Relaxed crystal structures

K2MgP2 (P-421m), relaxed in r2SCAN+rVV10:
{"group": "P-42_1m", "cell": {"a": 5.887, "c": 7.168}, "sites": [["K", "4e", 0.1814, 0.6814, 0.6567], ["Mg", "2a", 0, 0, 0], ["P", "4e", 0.1395, 0.6395, 0.1827]]}

Li2BeP2 (P-421m), relaxed in r2SCAN:
{"group": "P-42_1m", "cell": {"a": 5.121, "c": 5.402}, "sites": [["Li", "4e", 0.2031, 0.7031, 0.6629], ["Be", "2a", 0, 0, 0], ["P", "4e", 0.1574, 0.6574, 0.1937]]}

Na2BeP2 (P-421m), relaxed in r2SCAN+rVV10:
{"group": "P-42_1m", "cell": {"a": 5.267, "c": 6.084}, "sites": [["Na", "4e", 0.1885, 0.6885, 0.6593], ["Be", "2a", 0, 0, 0], ["P", "4e", 0.1555, 0.6555, 0.1705]]}

K2BeP2 (Cmc21), relaxed in r2SCAN+rVV10:
{"group": "Cmc2_1", "cell": {"a": 9.573, "b": 8.86, "c": 5.334}, "sites": [["K", "8b", 0.3022, 0.1106, 0.982], ["Be", "4a", 0, 0.1186, 0.2804], ["P", "4a", 0, 0.108, 0.672], ["P", "4a", 0, 0.2784, -0.0162]]}

Rb2BeP2 (Cmc21), relaxed in r2SCAN:
{"group": "Cmc2_1", "cell": {"a": 10.087, "b": 9.402, "c": 5.375}, "sites": [["Rb", "8b", 0.3056, 0.1154, 0.982], ["Be", "4a", 0, 0.1114, 0.2813], ["P", "4a", 0, 0.103, 0.6725], ["P", "4a", 0, 0.2626, 0.9849]]}

Cs2BeP2 (Cmc21), relaxed in r2SCAN:
{"group": "Cmc2_1", "cell": {"a": 10.581, "b": 10.141, "c": 5.398}, "sites": [["Cs", "8b", 0.3093, 0.1238, 0.982], ["Be", "4a", 0, 0.1029, 0.2837], ["P", "4a", 0, 0.0966, 0.6749], ["P", "4a", 0, 0.2426, 0.9865]]}

K2BeP2 (Pnma), relaxed in r2SCAN+rVV10:
{"group": "Pnma", "cell": {"a": 5.34, "b": 9.576, "c": 8.854}, "sites": [["K", "8d", 0.2353, 0.5525, 0.3602], ["Be", "4c", 0.5541, 0.25, 0.3689], ["P", "4c", 0.9458, 0.25, 0.358], ["P", "4c", 0.2585, 0.25, 0.5285]]}

K2ZnP2 (Cmc21), relaxed in r2SCAN:
{"group": "Cmc2_1", "cell": {"a": 9.767, "b": 9.073, "c": 5.691}, "sites": [["K", "8b", 0.298, 0.109, 0.975], ["Zn", "4a", 0, 0.1258, 0.2777], ["P", "4a", 0, 0.1204, 0.6805], ["P", "4a", 0, 0.2903, 0.9669]]}

Rb2BeP2 (Cmc21), relaxed in r2SCAN+rVV10:
{"group": "Cmc2_1", "cell": {"a": 9.992, "b": 9.303, "c": 5.362}, "sites": [["Rb", "8b", 0.3058, 0.1135, 0.982], ["Be", "4a", 0, 0.1126, 0.281], ["P", "4a", 0, 0.1038, 0.6724], ["P", "4a", 0, 0.2652, 0.9845]]}
